Relaxed point defects in HfTi2N2 (Immm)

Each is one defect in a periodic cell, named by the atoms that it adds and removes. Nearby atoms may have rearranged, and its site needn't be the most stable one. Unless it was free, the lattice is the bulk crystal's, which may come from another functional.

One interstitial Br atom (BrHf15N30Ti30), relaxed in r2SCAN with the lattice free:
76
Lattice="0 0 9.7006 -7.8124 -6.1865 -4.8503 7.8124 -6.1865 4.8503" pbc="T T T"
N -6.216 -6.199 -3.306
Ti -7.765 -6.199 -1.977
Ti -4.697 -6.199 -1.85
N -4.707 -8.256 -1.611
N -4.707 -4.143 -1.611
Hf -3.139 -8.251 -0.028
Hf -3.139 -4.148 -0.028
N -1.561 -8.247 1.544
N -1.561 -4.152 1.544
N -4.707 -8.256 1.555
N 1.585 -8.256 1.555
N -4.707 -4.143 1.555
N 1.585 -4.143 1.555
Ti -1.561 -10.295 1.801
Ti 1.566 -10.314 1.814
Ti -4.697 -6.199 1.795
Ti -1.561 -6.199 1.777
Ti 1.574 -6.199 1.795
Ti -1.561 -2.104 1.801
Ti 1.566 -2.084 1.813
Ti -7.765 -6.199 1.922
Ti -3.127 -8.229 2.946
Ti 0.005 -8.229 2.946
Ti -3.127 -4.169 2.946
Ti 0.005 -4.169 2.946
Ti 3.124 -8.271 2.981
Ti 3.124 -4.128 2.981
N -0.023 -10.307 3.221
N -3.122 -6.199 3.209
N -0.001 -6.199 3.209
N -0.023 -2.092 3.221
N -6.216 -6.199 3.25
N 3.094 -6.199 3.25
Hf 1.545 -10.235 4.823
Hf -1.561 -9.791 4.823
Hf -4.682 -6.199 4.823
Hf -1.561 -6.199 4.823
Hf 1.56 -6.199 4.823
Hf 4.687 -6.199 4.823
Hf -1.561 -2.607 4.823
Hf 1.545 -2.163 4.823
N -0.023 -10.307 6.424
N -3.122 -6.199 6.436
N -0.001 -6.199 6.436
N 3.094 -6.199 6.395
N 6.251 -6.199 6.409
N -0.023 -2.092 6.424
Ti 3.124 -8.271 6.664
Ti -3.127 -8.229 6.699
Ti 0.005 -8.229 6.699
Ti -3.127 -4.169 6.699
Ti 0.005 -4.169 6.699
Ti 3.124 -4.128 6.664
Ti 4.642 -6.199 7.723
Ti -1.561 -10.295 7.844
Ti 1.566 -10.314 7.832
Ti -1.561 -2.104 7.844
Ti 1.566 -2.084 7.832
Ti -1.561 -6.199 7.868
Ti 1.574 -6.199 7.85
N 1.585 -8.256 8.09
N 4.713 -8.278 8.071
N -1.561 -8.247 8.101
N -1.561 -4.152 8.101
N 1.585 -4.143 8.09
N 4.713 -4.12 8.071
Hf 0.017 -8.251 9.673
Hf 3.145 -8.35 9.673
Br 6.251 -6.199 9.673
Hf 0.017 -4.148 9.673
Hf 3.145 -4.049 9.673
Hf 0.003 -0.013 9.673
N 4.713 -8.278 11.274
N 4.713 -4.12 11.274
Ti 4.642 -6.199 11.623
N 6.251 -6.199 12.937
